Relaxed structures: I4/mmm In(101) on Fm-3m Ca(111)

4 cells of In(101) on 3 of Ca(111), with [1-1-1] along [1-21]; the film is strained by +2.9% and +2.2% in the plane and −4.2% along its normal. The learned potential PET-MAD placed the film on the substrate, for up to three pairs of terminations. DFT then relaxed up to 6 Å on each side of the interface, with the rest of the substrate held and the rest of the film rigid, and the same atoms of each slab alone.

The interface (Ca12In20), relaxed in r2SCAN+rVV10:
32
Lattice="0 6.8034 0 -5.892 -3.4017 0 0 0 35.84" pbc="T T F"
Ca -3.929 0.012 6.756
Ca -0.001 0.012 6.756
Ca -1.965 3.413 6.756
Ca -3.926 -2.265 9.898
Ca -5.89 1.136 9.898
Ca -1.962 1.136 9.898
Ca -1.966 -1.135 13.105
Ca -3.932 2.266 13.064
Ca -0.004 2.256 13.097
Ca -4.027 0.08 16.279
Ca -5.804 3.295 16.319
Ca -1.987 3.389 16.291
In -3.597 2.243 18.84
In -3.381 -1.447 18.908
In -0.667 1.436 18.924
In -0.423 4.524 18.862
In -5.478 2.8 21.325
In -5.353 -0.668 21.408
In -2.526 0.746 21.367
In -2.434 4.093 21.421
In -4.527 -2.526 23.943
In -1.581 -0.825 23.943
In -4.527 0.875 23.943
In -1.581 2.576 23.943
In -3.553 -0.82 26.469
In -0.607 0.881 26.469
In -3.553 2.582 26.469
In -0.607 4.283 26.469
In -5.522 -0.805 29.104
In -2.576 0.896 29.104
In -5.522 2.597 29.104
In -2.576 4.298 29.104

The strained slab of I4/mmm In(101) alone (In20), relaxed in r2SCAN+rVV10:
20
Lattice="0 6.8034 0 -5.892 -3.4017 0 0 0 24" pbc="T T F"
In -3.5 -0.817 6.857
In -0.554 0.883 6.857
In -3.5 2.584 6.857
In -0.554 4.285 6.857
In -5.476 -0.816 9.452
In -2.53 0.885 9.452
In -5.476 2.586 9.452
In -2.53 4.287 9.452
In -4.505 -2.509 11.995
In -1.559 -0.808 11.995
In -4.505 0.893 11.995
In -1.559 2.594 11.995
In -3.531 -0.803 14.521
In -0.585 0.898 14.521
In -3.531 2.599 14.521
In -0.585 4.3 14.521
In -5.501 -0.787 17.156
In -2.555 0.914 17.156
In -5.501 2.615 17.156
In -2.555 4.315 17.156
